Relaxed crystal structures

Li60Ta11NbO60 (C2/m), relaxed in r2SCAN:
{"group": "C2/m", "cell": {"a": 17.344, "b": 11.985, "c": 12.525, "beta": 100.66}, "sites": [["Li", "4i", 0.0204, 0, 0.6936], ["Li", "4i", 0.1193, 0, 0.1891], ["Li", "4i", 0.1251, 0, 0.875], ["Li", "4i", 0.1308, 0, 0.5609], ["Li", "4i", 0.2297, 0, 0.0565], ["Li", "4i", 0.2702, 0, 0.4435], ["Li", "4i", 0.3692, 0, 0.9391], ["Li", "4i", 0.3753, 0, 0.6249], ["Li", "4i", 0.3808, 0, 0.3114], ["Li", "4i", 0.4797, 0, 0.8068], ["Li", "8j", 0.0204, 0.1666, 0.1936], ["Li", "8j", 0.0203, 0.3331, 0.6934], ["Li", "8j", 0.1192, 0.1666, 0.6891], ["Li", "8j", 0.1192, 0.3333, 0.1891], ["Li", "8j", 0.125, 0.1665, 0.375], ["Li", "8j", 0.125, 0.3334, 0.875], ["Li", "8j", 0.1303, 0.3333, 0.5607], ["Li", "8j", 0.1309, 0.1667, 0.061], ["Li", "8j", 0.2297, 0.1667, 0.5565], ["Li", "8j", 0.2296, 0.3333, 0.0565], ["Ta", "2a", 0, 0, 0], ["Ta", "4g", 0, 0.3333, 0], ["Ta", "4h", 0, 0.1666, 0.5], ["Ta", "4i", 0.25, 0, 0.7499], ["Ta", "8j", 0.2499, 0.3333, 0.7499], ["Nb", "2d", 0, 0.5, 0.5], ["O", "2b", 0, 0.5, 0], ["O", "2c", 0, 0, 0.5], ["O", "4g", 0, 0.1667, 0], ["O", "4h", 0, 0.3329, 0.5], ["O", "4i", 0.001, 0, 0.8423], ["O", "4i", 0.1163, 0, 0.0296], ["O", "4i", 0.1338, 0, 0.7204], ["O", "4i", 0.249, 0, 0.9077], ["O", "4i", 0.25, 0, 0.2501], ["O", "4i", 0.2511, 0, 0.5922], ["O", "4i", 0.3663, 0, 0.7795], ["O", "4i", 0.3837, 0, 0.4704], ["O", "4i", 0.499, 0, 0.6576], ["O", "8j", 0.001, 0.1665, 0.3422], ["O", "8j", 0.001, 0.3334, 0.8422], ["O", "8j", 0.1163, 0.1665, 0.5296], ["O", "8j", 0.1163, 0.3333, 0.0296], ["O", "8j", 0.1338, 0.1666, 0.2205], ["O", "8j", 0.1336, 0.3334, 0.7203], ["O", "8j", 0.249, 0.1666, 0.4078], ["O", "8j", 0.2489, 0.3333, 0.9077], ["O", "8j", 0.25, 0.1667, 0.7499]]}

Li60BiTa11O60 (C2/m), relaxed in r2SCAN:
{"group": "C2/m", "cell": {"a": 17.386, "b": 12.027, "c": 12.541, "beta": 100.71}, "sites": [["Li", "4i", 0.0212, 0, 0.6898], ["Li", "4i", 0.1224, 0, 0.1913], ["Li", "4i", 0.128, 0, 0.8733], ["Li", "4i", 0.1306, 0, 0.5598], ["Li", "4i", 0.2325, 0, 0.0574], ["Li", "4i", 0.2708, 0, 0.4435], ["Li", "4i", 0.3689, 0, 0.9379], ["Li", "4i", 0.3754, 0, 0.6247], ["Li", "4i", 0.3808, 0, 0.3114], ["Li", "4i", 0.4795, 0, 0.8058], ["Li", "8j", 0.0208, 0.1682, 0.1949], ["Li", "8j", 0.0207, 0.334, 0.6935], ["Li", "8j", 0.119, 0.334, 0.1891], ["Li", "8j", 0.1198, 0.1667, 0.6885], ["Li", "8j", 0.1243, 0.3339, 0.8749], ["Li", "8j", 0.1253, 0.1672, 0.375], ["Li", "8j", 0.1304, 0.3334, 0.5605], ["Li", "8j", 0.1321, 0.169, 0.0611], ["Li", "8j", 0.2295, 0.1667, 0.5564], ["Li", "8j", 0.2295, 0.3339, 0.0564], ["Bi", "2a", 0, 0, 0], ["Ta", "2d", 0, 0.5, 0.5], ["Ta", "4g", 0, 0.3353, 0], ["Ta", "4h", 0, 0.1671, 0.5], ["Ta", "4i", 0.2502, 0, 0.7487], ["Ta", "8j", 0.2497, 0.333, 0.7497], ["O", "2b", 0, 0.5, 0], ["O", "2c", 0, 0, 0.5], ["O", "4g", 0, 0.1727, 0], ["O", "4h", 0, 0.3335, 0.5], ["O", "4i", 0.0006, 0, 0.8358], ["O", "4i", 0.1209, 0, 0.0291], ["O", "4i", 0.1342, 0, 0.7189], ["O", "4i", 0.2494, 0, 0.2495], ["O", "4i", 0.2492, 0, 0.9066], ["O", "4i", 0.251, 0, 0.5913], ["O", "4i", 0.366, 0, 0.7784], ["O", "4i", 0.3839, 0, 0.4705], ["O", "4i", 0.4991, 0, 0.6574], ["O", "8j", 0.0007, 0.1674, 0.3426], ["O", "8j", 0.0009, 0.3354, 0.8418], ["O", "8j", 0.1161, 0.1668, 0.5291], ["O", "8j", 0.1164, 0.3354, 0.0298], ["O", "8j", 0.1342, 0.1677, 0.2204], ["O", "8j", 0.1338, 0.3337, 0.72], ["O", "8j", 0.2484, 0.3326, 0.9073], ["O", "8j", 0.2493, 0.1665, 0.4079], ["O", "8j", 0.2495, 0.1666, 0.7487]]}

Li60Ta11PO60 (C2/m), relaxed in r2SCAN:
{"group": "C2/m", "cell": {"a": 17.268, "b": 11.914, "c": 12.465, "beta": 100.65}, "sites": [["Li", "4i", 0.0197, 0, 0.6904], ["Li", "4i", 0.1197, 0, 0.1903], ["Li", "4i", 0.1254, 0, 0.8742], ["Li", "4i", 0.1277, 0, 0.5583], ["Li", "4i", 0.2304, 0, 0.0566], ["Li", "4i", 0.2733, 0, 0.4438], ["Li", "4i", 0.369, 0, 0.9376], ["Li", "4i", 0.38, 0, 0.6219], ["Li", "4i", 0.3866, 0, 0.3159], ["Li", "4i", 0.48, 0, 0.8059], ["Li", "8j", 0.0187, 0.3351, 0.6869], ["Li", "8j", 0.0201, 0.1674, 0.1938], ["Li", "8j", 0.1192, 0.167, 0.6889], ["Li", "8j", 0.1191, 0.3332, 0.1907], ["Li", "8j", 0.1249, 0.1661, 0.3753], ["Li", "8j", 0.1245, 0.3343, 0.8747], ["Li", "8j", 0.1252, 0.3365, 0.5589], ["Li", "8j", 0.1315, 0.1667, 0.0618], ["Li", "8j", 0.2297, 0.1675, 0.5569], ["Li", "8j", 0.23, 0.3334, 0.0566], ["Ta", "2a", 0, 0, 0], ["Ta", "4g", 0, 0.3337, 0], ["Ta", "4h", 0, 0.1721, 0.5], ["Ta", "4i", 0.2503, 0, 0.7472], ["Ta", "8j", 0.2488, 0.3338, 0.7486], ["P", "2d", 0, 0.5, 0.5], ["O", "2b", 0, 0.5, 0], ["O", "2c", 0, 0, 0.5], ["O", "4g", 0, 0.1672, 0], ["O", "4h", 0, 0.3419, 0.5], ["O", "4i", 0.0011, 0, 0.8416], ["O", "4i", 0.1167, 0, 0.0297], ["O", "4i", 0.1337, 0, 0.7187], ["O", "4i", 0.2494, 0, 0.2501], ["O", "4i", 0.2495, 0, 0.9063], ["O", "4i", 0.2528, 0, 0.5899], ["O", "4i", 0.3675, 0, 0.777], ["O", "4i", 0.399, 0, 0.4731], ["O", "4i", 0.4979, 0, 0.6363], ["O", "8j", 0.0011, 0.1683, 0.342], ["O", "8j", 0.0013, 0.3366, 0.8408], ["O", "8j", 0.1164, 0.1682, 0.5293], ["O", "8j", 0.1165, 0.3332, 0.0303], ["O", "8j", 0.1324, 0.3351, 0.7202], ["O", "8j", 0.134, 0.1672, 0.2217], ["O", "8j", 0.2482, 0.3331, 0.9074], ["O", "8j", 0.2484, 0.3362, 0.5901], ["O", "8j", 0.2493, 0.1669, 0.747]]}

Li60Ta11VO60 (C2/m), relaxed in r2SCAN:
{"group": "C2/m", "cell": {"a": 17.3, "b": 11.957, "c": 12.488, "beta": 100.7}, "sites": [["Li", "4i", 0.0199, 0, 0.6919], ["Li", "4i", 0.1198, 0, 0.1897], ["Li", "4i", 0.1254, 0, 0.8747], ["Li", "4i", 0.1292, 0, 0.5596], ["Li", "4i", 0.2303, 0, 0.0568], ["Li", "4i", 0.2721, 0, 0.4437], ["Li", "4i", 0.3692, 0, 0.9382], ["Li", "4i", 0.3785, 0, 0.6234], ["Li", "4i", 0.3845, 0, 0.3143], ["Li", "4i", 0.4801, 0, 0.8064], ["Li", "8j", 0.0194, 0.3332, 0.6899], ["Li", "8j", 0.0204, 0.1669, 0.1936], ["Li", "8j", 0.1193, 0.1667, 0.6894], ["Li", "8j", 0.1194, 0.3332, 0.19], ["Li", "8j", 0.1252, 0.1661, 0.3753], ["Li", "8j", 0.1247, 0.334, 0.8747], ["Li", "8j", 0.1269, 0.3348, 0.5596], ["Li", "8j", 0.1312, 0.1667, 0.0611], ["Li", "8j", 0.2297, 0.1672, 0.5569], ["Li", "8j", 0.2298, 0.3334, 0.0567], ["Ta", "2a", 0, 0, 0], ["Ta", "4g", 0, 0.3335, 0], ["Ta", "4h", 0, 0.1691, 0.5], ["Ta", "4i", 0.2502, 0, 0.7484], ["Ta", "8j", 0.2493, 0.3337, 0.7491], ["V", "2d", 0, 0.5, 0.5], ["O", "2b", 0, 0.5, 0], ["O", "2c", 0, 0, 0.5], ["O", "4g", 0, 0.1669, 0], ["O", "4h", 0, 0.3365, 0.5], ["O", "4i", 0.0009, 0, 0.8419], ["O", "4i", 0.1166, 0, 0.0295], ["O", "4i", 0.1337, 0, 0.7196], ["O", "4i", 0.2494, 0, 0.9071], ["O", "4i", 0.2496, 0, 0.25], ["O", "4i", 0.2518, 0, 0.5909], ["O", "4i", 0.367, 0, 0.7782], ["O", "4i", 0.3899, 0, 0.4713], ["O", "4i", 0.4982, 0, 0.6488], ["O", "8j", 0.0011, 0.1672, 0.3419], ["O", "8j", 0.0011, 0.3349, 0.8414], ["O", "8j", 0.1164, 0.1673, 0.5296], ["O", "8j", 0.1164, 0.3332, 0.0299], ["O", "8j", 0.1327, 0.3346, 0.72], ["O", "8j", 0.134, 0.167, 0.221], ["O", "8j", 0.2484, 0.3332, 0.9075], ["O", "8j", 0.2494, 0.1668, 0.7484], ["O", "8j", 0.2496, 0.3348, 0.591]]}

Li60Ta11AsO60 (C2/m), relaxed in r2SCAN:
{"group": "C2/m", "cell": {"a": 17.3, "b": 11.94, "c": 12.489, "beta": 100.65}, "sites": [["Li", "4i", 0.02, 0, 0.6916], ["Li", "4i", 0.1193, 0, 0.1899], ["Li", "4i", 0.1253, 0, 0.8746], ["Li", "4i", 0.1292, 0, 0.5594], ["Li", "4i", 0.2302, 0, 0.0565], ["Li", "4i", 0.2723, 0, 0.4438], ["Li", "4i", 0.3692, 0, 0.938], ["Li", "4i", 0.378, 0, 0.6239], ["Li", "4i", 0.3836, 0, 0.3133], ["Li", "4i", 0.4797, 0, 0.8054], ["Li", "8j", 0.0193, 0.3341, 0.6894], ["Li", "8j", 0.0203, 0.1672, 0.1938], ["Li", "8j", 0.1191, 0.1668, 0.689], ["Li", "8j", 0.1192, 0.3332, 0.1902], ["Li", "8j", 0.1251, 0.1659, 0.3753], ["Li", "8j", 0.1245, 0.3339, 0.8748], ["Li", "8j", 0.1273, 0.3348, 0.5594], ["Li", "8j", 0.1313, 0.1667, 0.0616], ["Li", "8j", 0.2298, 0.1671, 0.5568], ["Li", "8j", 0.2298, 0.3333, 0.0565], ["Ta", "2a", 0, 0, 0], ["Ta", "4g", 0, 0.3336, 0], ["Ta", "4h", 0, 0.1697, 0.5], ["Ta", "4i", 0.2502, 0, 0.7484], ["Ta", "8j", 0.2492, 0.3336, 0.7491], ["As", "2d", 0, 0.5, 0.5], ["O", "2b", 0, 0.5, 0], ["O", "2c", 0, 0, 0.5], ["O", "4g", 0, 0.167, 0], ["O", "4h", 0, 0.3382, 0.5], ["O", "4i", 0.0012, 0, 0.8419], ["O", "4i", 0.1166, 0, 0.0297], ["O", "4i", 0.1337, 0, 0.7194], ["O", "4i", 0.2493, 0, 0.9069], ["O", "4i", 0.2503, 0, 0.2504], ["O", "4i", 0.2521, 0, 0.5908], ["O", "4i", 0.367, 0, 0.7782], ["O", "4i", 0.3919, 0, 0.4721], ["O", "4i", 0.4979, 0, 0.6464], ["O", "8j", 0.0011, 0.1673, 0.3421], ["O", "8j", 0.0012, 0.3355, 0.8413], ["O", "8j", 0.1163, 0.1673, 0.5295], ["O", "8j", 0.1164, 0.3332, 0.03], ["O", "8j", 0.1329, 0.3339, 0.7203], ["O", "8j", 0.134, 0.1667, 0.2213], ["O", "8j", 0.2485, 0.3332, 0.9075], ["O", "8j", 0.2494, 0.3351, 0.5909], ["O", "8j", 0.2497, 0.1668, 0.7482]]}
